Relaxed surfaces of KBaBiO4 (P4/nmm)

Miller indices refer to the conventional cell with roughly a = 4.2 Å, c = 13.3 Å. A slab's termination, or an adsorbate's site, needn't be the most stable one. Unless it was free, the lattice is the bulk crystal's, which may come from another functional.

A (001) slab (2 Ba, 2 Bi, 2 K and 8 O atoms), relaxed in r2SCAN+rVV10:
14
Lattice="4.239 0 0 0 4.239 0 0 0 26.6567" pbc="T T F"
K 1.06 1.06 7.935
O 3.179 3.179 7.969
Bi 3.179 3.179 9.952
O 3.179 1.06 10.184
O 1.06 3.179 10.184
Ba 1.06 1.06 11.944
O 3.179 3.179 12.077
O 1.06 1.06 14.58
Ba 3.179 3.179 14.713
O 3.179 1.06 16.473
O 1.06 3.179 16.473
Bi 1.06 1.06 16.705
O 1.06 1.06 18.688
K 3.179 3.179 18.721

A (312) slab (16 Ba, 16 Bi, 16 K and 64 O atoms), relaxed in r2SCAN+rVV10 with the first 42 atoms held:
112
Lattice="13.405 0 0 5.362 13.623 0 0 0 26.3284" pbc="T T F"
O 8.043 11.077 11.232
O 14.746 11.077 11.232
O 3.351 6.639 11.439
K 12.735 13.453 11.439
Ba 10.054 6.507 11.466
O 6.032 13.384 11.453
Bi 6.032 11.44 11.843
Bi 3.351 4.558 11.857
O 3.351 2.613 12.247
Ba 12.735 9.49 12.234
K 10.054 2.545 12.261
O 6.032 9.358 12.261
O 8.043 4.921 12.468
O 14.746 4.921 12.468
O 10.724 11.341 12.546
O 17.427 11.341 12.546
O 10.054 0.025 12.767
K 3.351 0.094 12.753
Ba 6.032 6.771 12.78
O 12.735 6.903 12.753
Bi 12.735 4.821 13.171
Bi 15.416 11.703 13.157
Ba 8.713 9.754 13.549
K 6.032 2.808 13.575
O 12.735 2.877 13.562
O 15.416 9.622 13.575
O 4.022 5.184 13.782
O 10.724 5.184 13.782
O 6.703 11.604 13.861
O 13.405 11.604 13.861
O 6.032 0.289 14.081
K 12.735 0.357 14.067
Ba 15.416 7.035 14.094
O 8.713 7.167 14.068
Bi 8.713 5.085 14.486
Bi 11.394 11.967 14.471
K 2.011 3.072 14.89
O 8.713 3.141 14.876
O 11.394 9.886 14.889
Ba 4.692 10.018 14.863
O 6.703 5.448 15.096
O 13.405 5.448 15.096
Bi 4.636 10.328 7.935
Ba 11.314 8.715 8.437
K 8.653 1.88 8.557
O 6.654 3.971 8.615
O 13.32 4.254 8.569
O 4.89 8.435 8.614
O 9.326 10.423 8.668
Ba 4.79 5.675 8.774
O 16.215 10.651 8.797
O 14.192 12.861 8.764
O 3.215 3.548 8.902
O 11.403 6.35 9.09
K 7.588 12.92 9.127
Bi 11.44 4.187 9.242
O 13.938 8.926 9.299
Bi 14.155 10.967 9.274
O 11.194 2.189 9.376
Ba 7.426 8.89 9.731
O 5.566 11.029 9.666
O 2.609 4.515 9.765
K 5.018 2.015 9.937
O 9.462 4.431 9.874
O 12.122 10.865 9.871
Ba 14.038 6.223 10.037
O 9.981 13.141 10.236
K 16.738 13.356 10.243
O 7.32 6.453 10.308
Bi 7.419 4.329 10.465
Bi 10.063 11.164 10.477
K 14.139 2.462 10.792
O 7.519 2.38 11.017
O 10.193 9.073 10.977
Ba 16.828 9.141 10.992
O 5.36 4.61 11.19
O 12.088 4.56 11.203
O 9.386 11.915 15.139
O 16.063 11.965 15.126
O 1.865 0.522 15.311
Ba 11.323 7.384 15.337
O 4.552 7.452 15.352
K 8.65 0.44 15.536
Bi 4.682 5.361 15.852
Bi 7.326 12.196 15.863
O 7.426 10.072 16.021
K 11.412 3.169 16.086
O 4.765 3.384 16.092
Ba 14.113 10.302 16.291
K 4.365 0.886 16.392
O 2.624 5.66 16.458
O 5.284 12.093 16.455
Ba 7.32 7.635 16.598
O 12.137 12.01 16.564
O 9.179 5.496 16.662
O 11.595 0.713 16.952
O 14.212 7.599 17.029
Bi 13.995 5.557 17.054
Bi 16.711 12.338 17.086
K 7.157 3.605 17.201
O 16.748 10.175 17.238
O 11.53 12.977 17.426
O 11.936 5.874 17.531
O 13.959 3.664 17.565
Ba 9.956 10.85 17.555
O 5.42 6.102 17.661
O 9.856 8.09 17.714
O 8.091 12.554 17.714
K 0.73 1.022 17.772
O 14.831 12.27 17.759
Ba 3.432 7.81 17.892
Bi 10.109 6.197 18.393

A (100) slab (6 Ba, 6 Bi, 6 K and 24 O atoms), relaxed in r2SCAN+rVV10:
42
Lattice="4.239 0 0 0 13.3566 0 0 0 26.3976" pbc="T T F"
O 1.06 9.602 7.775
O 3.179 1.397 7.908
Ba 3.179 8.008 7.911
K 3.179 12.193 8.049
Bi 3.179 3.356 8.089
O 1.06 3.511 8.097
O 3.179 5.409 8.124
Bi 1.06 9.993 9.83
O 1.06 12.004 9.806
O 3.179 9.782 9.907
O 1.06 7.845 10.009
K 1.06 1.27 10.11
Ba 1.06 5.26 10.144
O 3.179 3.437 10.162
O 1.06 9.861 11.986
Ba 3.179 8.064 12.056
K 3.179 12.078 12.053
O 3.179 1.289 12.26
Bi 3.179 3.272 12.294
O 1.06 3.494 12.282
O 3.179 5.389 12.25
O 1.06 7.967 14.147
O 3.179 9.862 14.116
Bi 1.06 10.084 14.103
O 1.06 12.068 14.138
K 1.06 1.279 14.344
Ba 1.06 5.293 14.341
O 3.179 3.495 14.411
O 1.06 9.919 16.236
Ba 3.179 8.096 16.253
K 3.179 12.087 16.287
O 3.179 5.512 16.388
O 1.06 3.575 16.491
O 3.179 1.353 16.592
Bi 3.179 3.363 16.568
K 1.06 1.164 18.348
O 1.06 7.947 18.274
O 3.179 9.846 18.301
Bi 1.06 10 18.309
Ba 1.06 5.349 18.487
O 1.06 11.96 18.49
O 3.179 3.754 18.623

A (111) slab (16 Ba, 16 Bi, 16 K and 64 O atoms), relaxed in r2SCAN+rVV10 with the first 42 atoms held:
112
Lattice="11.9898 0 0 2.9975 13.6888 0 0 0 27.5347" pbc="T T F"
O 2.997 6.097 11.874
O 8.992 6.097 11.874
Ba 5.995 6.228 11.903
Ba 11.99 6.228 11.903
Bi 2.997 8.168 12.339
Bi 8.992 8.168 12.339
O 1.499 1.484 12.375
O 4.496 1.484 12.375
O 7.494 1.484 12.375
O 10.491 1.484 12.375
O 2.997 10.104 12.773
O 8.992 10.104 12.773
K 5.995 10.172 12.788
K 11.99 10.172 12.788
K 2.997 12.611 13.336
K 8.992 12.611 13.336
O 5.995 12.68 13.351
O 11.99 12.68 13.351
O 4.496 7.61 13.749
O 7.494 7.61 13.749
O 10.491 7.61 13.749
O 13.489 7.61 13.749
Bi 2.997 0.926 13.785
Bi 8.992 0.926 13.785
Ba 5.995 2.866 14.221
Ba 11.99 2.866 14.221
O 2.997 2.997 14.25
O 8.992 2.997 14.25
O 5.995 5.44 14.798
O 11.99 5.44 14.798
Ba 2.997 5.572 14.828
Ba 8.992 5.572 14.828
O 1.499 0.828 15.299
O 4.496 0.828 15.299
O 7.494 0.828 15.299
O 10.491 0.828 15.299
Bi 5.995 7.512 15.263
Bi 11.99 7.512 15.263
O 5.995 9.447 15.698
O 11.99 9.447 15.698
K 2.997 9.516 15.713
K 8.992 9.516 15.713
Bi 8.921 2.378 7.98
O 13.589 9.058 8.098
O 7.832 8.895 8.214
Ba 12.621 4.136 8.413
O 8.398 4.307 8.391
Ba 5.52 4.144 8.491
O 3.002 4.695 8.766
O 5.819 6.81 8.948
Ba 3.072 7.112 8.94
Ba 8.997 6.77 8.968
O 11.81 6.754 8.952
O 10.546 2.438 9.253
O 4.611 1.989 9.422
Bi 6.2 8.816 9.389
Bi 12.091 8.799 9.399
O 7.738 1.693 9.497
O 1.486 2.035 9.485
O 5.746 10.729 9.679
O 11.685 10.683 9.89
K 8.991 10.819 9.9
K 2.979 10.87 9.904
K 6.004 13.416 10.14
O 14.763 13.321 10.55
K 11.932 13.14 10.571
O 9.022 13.186 10.715
Bi 6 1.481 10.799
Bi 11.992 1.595 10.791
O 10.404 8.242 10.761
O 4.486 8.356 10.825
O 7.371 8.277 11.003
O 13.389 8.304 10.951
Ba 3.026 3.443 11.132
O 6.118 3.635 11.221
Ba 8.963 3.503 11.279
O 11.958 3.674 11.356
K 11.987 11.946 15.858
K 5.992 11.998 16.122
O 2.935 12.076 16.476
O 9.062 12.076 16.476
O 4.376 7.027 16.575
O 10.38 7.018 16.567
Bi 6.006 0.368 16.745
Bi 11.966 0.369 16.746
O 7.402 6.975 16.836
O 13.385 6.969 16.833
Ba 2.988 2.293 17.058
Ba 8.981 2.326 17.103
O 6.047 2.419 17.098
O 11.896 2.417 17.102
O 2.792 4.821 17.805
O 8.789 4.838 17.818
Ba 5.999 4.926 17.785
Ba 11.996 4.907 17.778
Bi 3.137 6.859 18.213
Bi 9.144 6.866 18.208
O 11.978 13.118 18.202
O 1.493 0.314 18.296
O 4.477 0.271 18.29
O 7.799 0.244 18.38
O 10.167 0.236 18.375
K 11.983 8.778 18.471
K 6.023 8.857 18.535
O 8.825 8.796 18.643
O 2.702 8.76 18.69
K 3.184 11.258 18.96
K 8.74 11.302 18.96
O 5.95 11.412 19.067
O 4.738 6.484 19.374
O 10.76 6.49 19.357
Bi 5.973 13.331 19.597

A (110) slab (8 Ba, 8 Bi, 8 K and 32 O atoms), relaxed in r2SCAN+rVV10:
56
Lattice="5.9949 0 0 0 13.3566 0 0 0 27.7898" pbc="T T F"
O 1.188 3.459 8.226
O 4.186 9.897 8.226
K 5.974 1.208 9.387
O 3.223 1.38 9.358
Bi 2.819 3.324 9.399
Ba 5.975 5.33 9.379
O 3.183 5.392 9.351
O 0.186 7.964 9.351
Ba 2.977 8.027 9.379
Bi 5.817 10.032 9.399
O 0.226 11.977 9.358
K 2.976 12.149 9.387
O 4.585 3.541 10.768
O 1.587 9.816 10.768
O 1.638 3.535 11.085
O 4.635 9.822 11.085
O 0 1.311 12.376
K 3.003 1.266 12.425
Bi 5.958 3.297 12.379
Ba 3.026 5.295 12.424
O 5.979 5.427 12.381
O 2.981 7.93 12.381
Ba 0.028 8.062 12.424
Bi 2.961 10.059 12.379
O 2.997 12.046 12.376
K 0.005 12.091 12.425
O 4.409 3.52 13.831
O 1.412 9.836 13.831
O 1.412 3.52 13.959
O 4.409 9.836 13.959
K 0.005 1.266 15.365
O 2.997 1.311 15.413
Bi 2.961 3.297 15.411
Ba 0.028 5.295 15.366
O 2.981 5.427 15.409
O 5.979 7.93 15.409
Ba 3.026 8.062 15.366
Bi 5.958 10.059 15.411
O 0 12.046 15.413
K 3.003 12.091 15.365
O 4.635 3.535 16.705
O 1.638 9.822 16.705
O 1.587 3.541 17.022
O 4.585 9.816 17.022
K 2.976 1.208 18.403
O 0.226 1.38 18.432
Bi 5.817 3.324 18.391
Ba 2.977 5.33 18.411
O 0.186 5.392 18.438
O 3.183 7.964 18.438
Ba 5.975 8.027 18.411
Bi 2.819 10.032 18.391
O 3.223 11.977 18.432
K 5.974 12.149 18.403
O 4.186 3.459 19.564
O 1.188 9.897 19.564

A (101) slab (6 Ba, 6 Bi, 6 K and 24 O atoms), relaxed in r2SCAN+rVV10 with the first 16 atoms held:
42
Lattice="4.239 0 0 0 14.0131 0 0 0 27.8005" pbc="T T F"
O 3.179 7.755 11.82
O 1.06 1.129 11.94
Ba 3.179 2.8 12.471
K 1.06 9.937 12.512
O 3.179 5.315 13.269
O 1.06 12.386 13.289
O 1.06 7.114 13.84
Bi 1.06 0.263 13.889
Bi 3.179 7.338 13.911
O 3.179 0.488 13.961
O 1.06 2.287 14.532
O 3.179 9.229 14.511
Ba 1.06 4.802 15.33
K 3.179 11.678 15.288
O 3.179 6.473 15.86
O 1.06 13.86 15.981
O 1.06 2.535 7.965
Ba 3.179 3.886 8.428
K 1.06 11.27 8.695
O 3.179 6.408 9.318
O 1.06 13.565 9.475
O 1.06 8.405 9.727
Bi 1.06 1.522 9.771
Bi 3.179 8.356 9.854
O 3.179 10.348 9.94
O 3.179 1.761 10.002
O 1.06 3.562 10.581
K 3.179 13.109 11.224
Ba 1.06 5.956 11.32
Ba 3.179 1.646 16.48
K 1.06 8.505 16.576
O 3.179 4.04 17.22
O 1.06 5.841 17.798
O 1.06 11.267 17.86
Bi 1.06 13.259 17.947
Bi 3.179 6.08 18.029
O 3.179 13.21 18.074
O 3.179 8.049 18.326
O 1.06 1.193 18.483
K 3.179 10.345 19.106
Ba 1.06 3.715 19.373
O 3.179 5.066 19.836

A (313) slab (16 Ba, 16 Bi, 16 K and 64 O atoms), relaxed in r2SCAN+rVV10 with the first 42 atoms held:
112
Lattice="13.405 0 0 1.3405 13.9489 0 0 0 25.5463" pbc="T T F"
O 11.394 10.685 11.129
Ba 4.692 10.814 11.09
O 6.032 1.055 11.228
K 12.735 1.122 11.208
Bi 8.713 5.868 11.179
O 2.681 12.686 11.226
O 9.384 12.686 11.226
K 2.011 3.902 11.771
O 8.713 3.969 11.751
O 6.703 6.287 11.753
O 13.405 6.287 11.753
Bi 7.373 13.105 11.8
Ba 11.394 8.159 11.889
O 4.692 8.288 11.85
O 7.373 11.072 12.412
Ba 14.075 11.201 12.373
O 2.011 1.441 12.512
K 8.713 1.508 12.492
Bi 4.692 6.255 12.463
O 5.362 13.072 12.51
O 12.065 13.072 12.51
O 4.692 4.356 13.034
O 2.681 6.674 13.036
O 9.384 6.674 13.036
K 11.394 4.289 13.055
O 14.075 8.674 13.134
Bi 3.351 13.491 13.084
Ba 7.373 8.545 13.173
Bi 0.67 6.641 13.746
O 3.351 11.458 13.696
Ba 10.054 11.587 13.657
O 11.394 1.828 13.796
K 4.692 1.895 13.775
O 1.341 13.459 13.793
O 8.043 13.459 13.793
O 0.67 4.742 14.318
K 7.373 4.675 14.338
O 5.362 7.06 14.32
O 12.065 7.06 14.32
O 10.054 9.061 14.418
Bi 12.735 13.878 14.367
Ba 3.351 8.932 14.456
O 3.9 6.644 7.828
O 11.845 4.997 8.047
Bi 6.005 11.647 7.987
K 0.276 2.778 8.064
O 5.36 4.038 8.135
Ba 10.144 6.733 8.191
O 5.573 2.73 8.376
O 0.83 0.374 8.717
Bi 3.297 4.937 8.676
O 10.696 11.786 8.691
O 4.133 11.922 8.749
O 6.326 9.82 8.821
Ba 12.709 10.116 8.751
K 7.377 0.623 8.942
O 1.37 5.768 9.097
O 2.602 3.146 9.167
O 8.157 5.56 9.19
Ba 6.06 7.214 9.209
Bi 2.062 12.409 9.262
O 12.53 7.667 9.392
K 10.219 3.243 9.576
O 6.84 12.509 9.703
Bi 12.777 5.528 9.815
O 1.827 10.325 9.793
K 3.404 0.882 9.929
O 13.415 12.402 9.932
O 9.894 0.756 10.013
Ba 8.782 10.435 9.962
Bi 11.366 12.751 10.43
O 12.847 3.633 10.511
O 4.025 5.766 10.489
Ba 2.029 7.789 10.531
O 10.758 5.836 10.578
O 8.802 7.965 10.602
K 6.157 3.599 10.79
K 0.546 2.198 14.756
O 12.646 11.781 14.945
O 7.261 2.164 15.035
Ba 6.014 11.957 15.015
O 10.69 13.91 14.968
O 2.678 0.031 15.057
Bi 10.082 6.995 15.117
O 10.213 5.041 15.533
K 3.299 4.915 15.617
O 8.033 7.344 15.614
Ba 12.666 9.311 15.584
Bi 7.331 0.269 15.731
O 1.203 7.237 15.843
O 6.216 9.421 15.754
K 9.889 2.554 15.971
O 8.918 12.079 16.154
Bi 5.981 7.337 16.284
Ba 1.983 12.532 16.337
O 5.332 0.029 16.449
O 11.951 0.237 16.357
O 4.1 2.651 16.379
K 12.73 5.174 16.605
O 1.717 9.926 16.725
O 5.873 5.423 16.829
O 3.91 7.824 16.797
Ba 8.739 9.63 16.795
Bi 3.406 0.86 16.87
O 10.753 7.96 16.855
O 1.129 3.068 17.17
O 1.343 1.76 17.411
Ba 11.304 13.012 17.356
O 8.263 0.8 17.499
K 6.426 3.019 17.482
Bi 2.038 8.099 17.559
O 4.143 13.102 17.718

A (212) slab (12 Ba, 12 Bi, 12 K and 48 O atoms), relaxed in r2SCAN+rVV10 with the first 32 atoms held:
84
Lattice="9.4788 0 0 1.8958 13.8843 0 0 0 26.5876" pbc="T T F"
O 3.318 1.189 11.375
Ba 9.005 8.067 11.393
Ba 2.37 10.994 11.547
O 6.161 3.988 11.566
O 4.265 6.381 11.872
Bi 5.213 13.166 11.916
O 9.953 12.939 11.981
K 6.161 1.515 12.267
O 2.37 8.456 12.268
K 9.005 4.179 12.497
O 5.213 11.123 12.496
Bi 2.37 6.413 12.848
O 7.109 6.64 12.783
O 3.318 13.198 12.892
O 9.005 1.707 13.198
Ba 5.213 8.585 13.217
O 2.37 4.505 13.389
Ba 8.057 11.512 13.371
O 9.953 6.899 13.695
Bi 10.901 13.683 13.74
O 6.161 13.457 13.804
K 2.37 2.033 14.091
O 8.057 8.973 14.092
K 5.213 4.697 14.32
O 10.901 11.641 14.32
O 3.318 7.158 14.607
Bi 8.057 6.931 14.671
O 9.005 13.716 14.716
O 5.213 2.225 15.022
Ba 1.422 9.103 15.04
O 8.057 5.023 15.213
Ba 4.265 12.029 15.195
O 2.188 5.578 8.084
Ba 9.924 9.927 8.073
Bi 3.324 12.116 8.253
O 8.048 11.715 8.41
O 3.299 10.112 8.635
O 4.938 3.992 8.812
O 9.962 7.71 8.942
K 4.581 1.361 9.009
O 5.103 5.364 9.039
K 7.383 3.257 9.151
Bi 10.025 5.541 9.198
O 10.975 12.276 9.154
Ba 3.364 7.435 9.427
O 7.068 0.718 9.658
O 9.93 3.566 9.665
Ba 6.211 10.44 9.79
O 4.329 12.461 10.018
Bi 8.964 12.641 10.03
O 8.124 5.797 10.055
O 6.091 8.023 10.509
K 0.361 1.132 10.621
O 9.166 10.599 10.687
K 3.208 3.825 10.793
Bi 6.172 5.904 10.955
O 1.469 6.061 10.996
O 7.094 12.647 11.076
O 6.176 7.449 15.512
O 0.427 0.152 15.591
Bi 5.202 0.308 15.632
K 8.166 2.387 15.794
O 4.105 9.497 15.9
K 1.535 5.08 15.966
O 7.179 12.074 16.079
O 3.251 0.415 16.533
Bi 4.307 7.456 16.558
O 8.942 7.635 16.569
Ba 7.059 9.656 16.797
O 1.444 2.647 16.922
O 4.307 5.494 16.93
Ba 9.907 12.661 17.161
Bi 1.35 0.671 17.389
K 3.991 2.956 17.437
O 2.295 7.821 17.434
O 6.271 0.849 17.548
K 6.793 4.851 17.578
O 3.308 12.386 17.645
O 6.437 2.22 17.776
O 9.972 9.985 17.952
O 5.223 8.382 18.178
Bi 9.946 7.98 18.334
O 9.186 0.634 18.504
Ba 3.346 10.17 18.515

A (211) slab (12 Ba, 12 Bi, 12 K and 48 O atoms), relaxed in r2SCAN+rVV10:
84
Lattice="9.4788 0 0 -3.7915 13.4905 0 0 0 27.0056" pbc="T T F"
O 7.92 2.293 7.983
O 3.324 10.36 7.999
Ba -1.346 8.62 8.346
K 5.092 1.738 8.357
O -1.075 5.968 8.374
O 1.544 12.73 8.735
Bi 7.997 4.049 8.839
O 6.287 10.345 8.835
O 3.169 4.016 8.893
Bi 1.577 10.742 8.893
K 4.519 12.671 8.933
O 1.172 8.613 9.042
Ba 1.592 5.989 9.479
O -0.392 10.669 9.753
O 6.284 4.19 9.869
Ba 4.343 8.89 9.854
K 1.625 1.961 10.291
O -0.215 4.04 10.425
O -2.47 12.949 10.548
Bi 4.215 4.176 10.628
O 4.238 6.307 10.557
Bi -2.349 10.964 10.608
O 2.377 10.564 10.807
O 4.359 2.198 10.983
O -2.189 8.793 10.951
K 0.491 13.102 11.347
Ba 7.024 6.276 11.457
O 5.23 10.729 11.631
O 2.369 4.472 11.706
Ba 0.465 9.099 11.898
K 6.995 2.254 12.076
O 0.386 6.435 12.113
O 3.329 13.16 12.237
O 5.166 4.576 12.543
Bi 0.473 4.386 12.594
O -1.363 10.943 12.569
Bi 3.375 11.201 12.56
O 0.438 2.42 12.858
O 3.315 9.121 12.983
Ba 3.321 6.504 13.233
K -3.357 13.341 13.201
O 8.02 4.715 13.404
O 1.459 11.173 13.602
K 3.357 2.547 13.804
Ba 6.158 9.384 13.773
O 6.164 6.768 14.023
O -0.438 13.468 14.147
Bi 6.104 4.687 14.445
O 1.363 4.945 14.437
Bi -0.473 11.502 14.411
O 4.312 11.312 14.462
O 6.15 2.728 14.768
K 6.275 0.143 14.93
O -0.386 9.453 14.892
Ba -0.465 6.789 15.108
O -2.369 11.416 15.299
O 4.249 5.159 15.375
Ba 2.455 9.612 15.548
K -0.491 2.786 15.659
O 8.912 0.2 16.022
O 2.189 7.095 16.054
O 7.101 5.324 16.198
Bi 2.349 4.924 16.397
O 5.241 9.581 16.449
Bi 5.264 11.712 16.378
O 2.47 2.94 16.458
O 0.215 11.848 16.581
K 2.167 0.436 16.714
O 3.195 11.698 17.136
Ba 5.135 6.998 17.152
O 0.392 5.219 17.253
Ba -1.592 9.899 17.526
O -1.172 7.275 17.963
K 4.96 3.217 18.073
Bi 7.901 5.146 18.113
O -3.169 11.872 18.113
O 3.192 5.543 18.17
Bi 1.482 11.839 18.166
O 7.935 3.158 18.27
K 8.178 0.659 18.649
O 1.075 9.92 18.631
Ba 1.346 7.268 18.659
O 5.351 0.105 19.023
O 6.155 5.529 19.007

A (312) slab (16 Ba, 16 Bi, 16 K and 64 O atoms), relaxed in r2SCAN+rVV10 with the first 46 atoms held:
112
Lattice="13.405 0 0 5.362 13.623 0 0 0 25.9371" pbc="T T F"
K 12.735 0.357 11.047
O 8.713 7.167 11.048
O 6.032 0.289 11.061
Ba 15.416 7.035 11.074
Bi 8.713 5.085 11.466
Bi 11.394 11.967 11.452
Ba 4.692 10.018 11.843
K 2.011 3.072 11.87
O 8.713 3.141 11.856
O 11.394 9.886 11.869
O 6.703 5.448 12.076
O 13.405 5.448 12.076
O 9.384 11.868 12.155
O 16.086 11.868 12.155
O 2.011 0.552 12.376
K 8.713 0.621 12.362
Ba 11.394 7.299 12.389
O 4.692 7.431 12.362
Bi 4.692 5.349 12.78
Bi 7.373 12.231 12.766
K 11.394 3.336 13.184
O 4.692 3.405 13.17
O 7.373 10.149 13.184
Ba 14.075 10.281 13.157
O 2.681 5.712 13.391
O 9.384 5.712 13.391
O 5.362 12.132 13.469
O 12.065 12.132 13.469
O 11.394 0.816 13.69
K 4.692 0.885 13.676
Ba 7.373 7.563 13.703
O 14.075 7.695 13.676
Bi 14.075 5.613 14.094
Bi 16.756 12.495 14.08
K 7.373 3.6 14.498
O 14.075 3.669 14.485
O 16.756 10.413 14.498
Ba 10.054 10.545 14.471
O 5.362 5.976 14.705
O 12.065 5.976 14.705
O 8.043 12.396 14.784
O 14.746 12.396 14.784
K 0.67 1.149 14.99
O 7.373 1.08 15.004
Ba 3.351 7.826 15.017
O 10.054 7.958 14.991
K 14.107 2.384 8.137
Ba 16.67 9.319 8.101
O 12.086 4.406 8.207
O 5.815 4.966 8.163
O 7.915 11.324 8.198
Ba 10.287 6.282 8.279
O 14.685 11.001 8.269
O 3.582 6.728 8.495
O 10.456 8.547 8.514
O 6.869 4.139 8.629
O 3.583 2.757 8.672
K 12.803 13.236 8.658
O 5.94 13.572 8.669
Bi 3.522 4.722 8.856
Bi 6.079 11.596 8.903
O 5.725 9.464 9.087
O 7.896 4.992 9.209
Ba 12.61 9.491 9.222
K 10.384 2.535 9.523
O 14.977 4.763 9.549
O 17.414 11.444 9.484
O 10.892 11.51 9.515
K 8.856 13.596 9.517
Ba 6.121 7.035 9.831
O 9.873 0.09 9.873
O 12.849 6.895 9.869
Bi 12.831 4.83 10.053
Ba 8.945 9.827 10.055
Bi 15.383 11.723 10.085
O 15.601 9.566 10.583
O 12.88 2.914 10.67
O 10.681 5.103 10.718
K 6.004 2.779 10.827
O 4.182 5.078 10.763
O 6.623 11.582 10.909
O 13.459 11.584 10.951
Bi 10.066 5.851 15.462
Bi 12.705 12.732 15.459
K 3.339 3.698 15.74
O 10.096 3.878 15.674
O 12.775 10.589 15.69
Ba 6.007 10.722 15.702
O 10.636 12.741 16.038
K 9.953 1.372 16.055
O 8.013 6.202 16.06
O 14.612 6.006 16.236
Ba 12.664 8.108 16.192
O 17.341 12.501 16.307
O 6.156 8.143 16.529
Bi 5.978 6.048 16.672
Bi 8.661 12.836 16.698
O 3.402 1.194 16.799
K 12.53 4.105 16.865
O 8.665 10.8 17.037
O 5.909 4.105 17.059
Ba 15.146 11.117 17.058
O 12.715 1.663 17.242
O 3.914 6.362 17.224
O 10.753 6.602 17.301
O 13.5 13.014 17.334
K 6.15 1.521 17.405
O 15.197 8.533 17.4
O 6.621 12.736 17.357
Ba 8.816 8.306 17.456
Bi 15.455 6.623 18.028
Bi 18.172 13.477 17.992

A (314) slab (18 Ba, 18 Bi, 18 K and 72 O atoms), relaxed in r2SCAN+rVV10 with the first 44 atoms held:
126
Lattice="13.405 0 0 -2.681 14.3927 0 0 0 27.0228" pbc="T T F"
Bi -2.011 13.325 11.632
Bi -0.67 6.062 11.659
K 3.351 1.337 12.111
O 10.054 1.272 12.137
O 8.713 8.532 12.112
O 4.022 6.53 12.193
O 10.724 6.53 12.193
Ba 2.011 8.407 12.162
O 2.681 13.356 12.342
O 9.384 13.356 12.342
O -0.67 4.221 12.398
K 6.032 4.156 12.424
O -2.011 11.355 12.423
Ba 4.692 11.479 12.373
Bi 8.713 6.561 12.903
Bi 7.373 13.824 12.876
O 6.032 1.771 13.381
K 12.735 1.836 13.355
O 0 7.03 13.437
O 6.703 7.03 13.437
Ba 11.394 8.906 13.406
O 4.692 9.031 13.356
O 8.713 4.721 13.642
Ba 0.67 11.979 13.617
O -1.341 13.855 13.586
O 5.362 13.855 13.586
K 2.011 4.656 13.668
O 7.373 11.854 13.667
Bi 4.692 7.061 14.147
Bi 3.351 14.324 14.12
O 2.011 2.271 14.625
K 8.713 2.336 14.599
Ba 7.373 9.405 14.65
O 0.67 9.53 14.6
O 2.681 7.529 14.681
O 9.384 7.529 14.681
O 1.341 14.355 14.83
O 8.043 14.355 14.83
O 4.692 5.22 14.886
K 11.394 5.155 14.912
O 3.351 12.353 14.911
Ba 10.054 12.478 14.861
Bi 2.011 0.43 15.364
Bi 0.67 7.56 15.391
Bi 9.893 11.427 8.003
O 6.611 13.703 8.059
O 7.721 6.806 8.455
O 9.51 4.433 8.647
Ba 0.77 6.634 8.581
O 2.43 4.857 8.652
O 10.629 9.679 8.71
O 1.258 11.751 8.694
K -0.536 14.071 8.665
Ba 3.268 10.038 8.835
O 9.979 3.188 8.879
O 8.062 11.136 8.88
K 4.536 2.792 8.96
Bi 7.372 4.966 9.232
Bi 6.159 12.174 9.194
Ba 10.087 7.219 9.539
K 10.896 0.827 9.582
O 4.485 0.339 9.729
O 5.36 5.604 9.651
O 12.218 5.596 9.702
O 3.125 7.658 9.694
O 10.767 12.404 9.667
O 4.086 12.539 9.726
O 6.92 3.156 9.949
O 5.627 10.297 9.911
Ba -0.628 10.463 10.039
K 0.785 3.301 10.312
Bi 2.031 12.829 10.316
Bi 3.364 5.572 10.358
O 0.69 0.746 10.781
Ba 6.087 7.853 10.769
K 7.262 0.846 10.872
O 8.067 5.876 11.008
O -0.569 8.11 10.956
O 1.372 5.985 11.099
O -0.01 12.833 11.131
O 6.771 12.814 11.053
O 3.419 3.754 11.241
O 2.178 10.846 11.202
Ba 8.807 10.936 11.347
K 10.091 3.776 11.446
K 4.654 2.716 15.577
Ba 3.258 9.949 15.676
O 11.327 2.738 15.782
O 9.886 10.038 15.821
O -0.032 0.508 15.924
O -1.331 8.052 15.892
O 6.679 0.616 16.015
O 5.293 8.071 15.97
O -0.772 12.775 16.067
K 7.484 5.646 16.15
O 0.651 5.747 16.242
Ba 5.978 13.032 16.254
Bi 11.381 0.921 16.665
K 0.556 3.191 16.711
Bi 10.034 8.055 16.706
Ba -0.713 10.422 16.983
O 7.825 3.336 17.074
O 6.437 10.588 17.112
O 2.528 0.896 17.321
O 10.26 6.153 17.294
O 7.979 8.346 17.297
O 8.94 13.227 17.329
O 9.385 0.889 17.372
K 3.849 5.666 17.441
O 1.298 8.481 17.356
Ba 1.977 13.666 17.484
Bi 7.374 1.526 17.791
Bi 5.906 8.711 17.828
O 4.767 3.304 18.144
K 10.21 3.7 18.063
O 4.003 9.749 18.143
Ba 8.796 10.847 18.188
O 10.806 9.134 18.329
O 1.435 11.206 18.313
O 12.316 1.635 18.37
O 5.235 2.059 18.376
K -0.805 6.814 18.358
Ba -2.111 14.251 18.442
O 4.344 14.079 18.568
O 5.453 7.182 18.963
Bi 2.172 9.458 19.02
